Relaxed structures from a DFT study of interstitial H in amorphous In-Ga-Zn oxide (In:Ga:Zn = 2:3:1)

They can include metastable forms and reference structures, such as a clean host or a free molecule. Learned potentials proposed many of the starting structures, and made any amorphous part.

A periodic cell (Ga36HIn24O102Zn12, charge -1), relaxed in HSE06:
175
Lattice="13.0269 0 0 0 13.0269 0 0 0 13.0269" pbc="T T T"
O 0.764 0.594 0.064
O 6.504 6.332 0.128
Ga 9.546 8.836 0.115
Ga 3.78 9.754 0.123
O 11.274 9.655 0.316
Ga 9.943 0.057 0.494
O 3.15 8.014 0.512
O 5.45 10.668 0.577
O 3.256 0.172 0.758
Ga 1.906 11.911 0.811
O 8.458 12.093 0.898
In 4.313 3.953 1.094
Ga 4.853 12.38 1.089
O 5.989 2.599 1.178
Zn 6.74 9.245 1.235
In 10.001 3.351 1.267
O 0.563 6.374 1.345
O 12.049 2.901 1.437
O 2.456 3.107 1.398
Ga 12.595 4.772 1.411
O 9.355 8.194 1.845
O 3.227 10.847 1.804
In 12.74 0.885 1.921
O 0.399 11.755 1.879
Ga 6.558 6.242 1.958
O 10.758 0.369 2.147
In 12.328 10.015 2.116
O 10.816 5.158 2.187
Zn 3.808 7.449 2.214
O 5.832 7.923 2.384
O 6.098 13.015 2.41
O 8.142 5.572 2.533
Ga 7.623 11.91 2.539
O 5.295 5.024 2.631
Ga 6.694 1.789 2.652
O 8.559 2.486 2.671
Ga 9.708 6.584 2.731
O 2.856 5.982 3.025
O 0.83 9.002 3.028
O 7.458 10.106 2.967
Ga 1.716 3.032 3.061
O 0.476 4.389 3.186
O 1.072 1.341 3.389
In 1.012 6.897 3.363
O 10.733 10.233 3.42
Ga 9.101 9.353 3.638
In 2.54 10.279 3.641
O 3.556 8.471 3.861
O 8.348 12.769 3.944
In 9.854 1.147 3.973
Ga 4.033 5.016 4.019
Zn 5.527 9.237 4.011
In 7.961 4.062 4.083
O 12.137 6.611 4.052
O 6.224 2.721 4.165
O 3.187 3.366 4.218
In 11.777 4.545 4.327
O 9.521 7.64 4.286
H 12.34 12.535 4.383
O 4.601 10.858 4.547
O 11.276 2.457 4.657
O 9.785 4.802 4.905
Zn 11.346 11.234 4.996
Zn 11.457 8.007 5.084
In 0.912 0.149 5.247
O 1.526 11.172 5.157
O 3.269 0.429 5.258
O 7.171 5.497 5.29
O 8.714 10.104 5.449
O 8.563 2.264 5.508
Ga 3.147 2.19 5.649
O 4.315 5.88 5.615
O 1.594 7.152 5.559
Ga 3.414 7.693 5.56
Ga 4.625 12.301 5.62
O 10.211 12.659 5.849
Zn 9.039 6.366 5.907
O 5.333 8.263 5.852
O 6.251 0.088 5.973
O 12.004 9.668 6.02
In 8.135 12.103 5.963
O 1.36 2.045 6.123
In 6.599 2.128 6.165
Ga 6.233 6.649 6.294
In 10.196 3.183 6.4
O 12.156 4.36 6.586
O 10.742 7.173 6.738
O 3.01 9.155 6.684
O 4.528 2.674 6.823
In 1.05 9.973 6.777
O 2.013 4.532 6.949
Ga 7.985 9.26 6.943
O 7.782 7.495 6.954
Ga 0.589 3.362 7.123
Ga 4.768 9.678 7.134
O 6.548 10.382 7.146
O 12.927 12.64 7.134
Ga 1.472 6.284 7.164
Ga 11.171 0.108 7.348
O 4.333 11.594 7.412
In 4.039 4.817 7.572
O 9.442 4.665 7.737
O 10.873 1.828 7.822
O 5.866 5.777 7.901
In 11.04 8.893 7.866
O 3.085 6.684 8.015
O 7.093 2.762 8.13
O 8.154 12.593 8.092
In 11.266 5.741 8.168
O 9.178 9.634 8.335
O 0.23 6.555 8.444
O 12.939 9.249 8.496
O 1.603 11.156 8.483
Zn 6.222 11.858 8.47
Ga 4.529 1.944 8.64
O 2.913 0.956 8.684
Ga 3.165 12.12 8.746
O 11.098 11.943 8.811
O 0.434 2.926 8.883
Ga 8.204 4.036 8.915
O 4.844 8.905 8.86
Ga 12.96 11.79 9.032
O 5.617 0.61 9.14
O 4.114 3.597 9.279
Ga 3.587 7.69 9.448
In 7.615 1.153 9.543
Zn 11.119 2.639 9.543
O 10.743 7.405 9.52
Ga 1.492 1.643 9.63
Ga 6.358 6.392 9.555
In 9.191 11.396 9.564
Ga 0.41 7.928 9.712
O 9.16 2.716 9.926
O 11.476 4.693 9.964
O 0.461 0.212 10.126
O 7.179 7.947 10.108
O 7.602 5.212 10.194
Zn 9.113 8.293 10.207
O 2.137 8.561 10.186
O 6.785 10.875 10.187
O 4.641 6.404 10.367
Ga 5.92 9.3 10.358
O 3.446 11.401 10.353
Ga 1.958 10.415 10.716
O 0.047 10.732 10.73
O 8.51 12.818 10.925
In 0.159 3.933 11.026
O 1.673 5.431 10.979
O 10.021 10.011 10.954
In 3.42 4.319 11.073
O 11.909 2.223 11.242
O 1.862 2.601 11.174
O 7.02 2.357 11.281
In 11.259 6.331 11.39
O 12.959 7.585 11.444
Ga 12.569 0.618 11.709
Ga 8.743 2.796 11.73
O 4.783 8.882 11.724
Ga 11.557 10.605 11.77
Zn 8.063 5.861 12.134
O 9.527 7.279 12.065
In 7.256 11.595 12.166
O 4.25 2.764 12.271
O 11.272 12.418 12.329
Zn 4.832 6.996 12.352
Ga 5.811 1.832 12.501
O 5.826 0.036 12.634
O 9.108 4.325 12.646
O 12.256 4.952 12.6
In 1.594 6.72 12.647
O 2.17 10.539 12.556
O 3.655 5.464 12.85
O 7.909 9.609 12.8
Zn 2.469 1.77 12.933
O 9.485 1.736 13.014
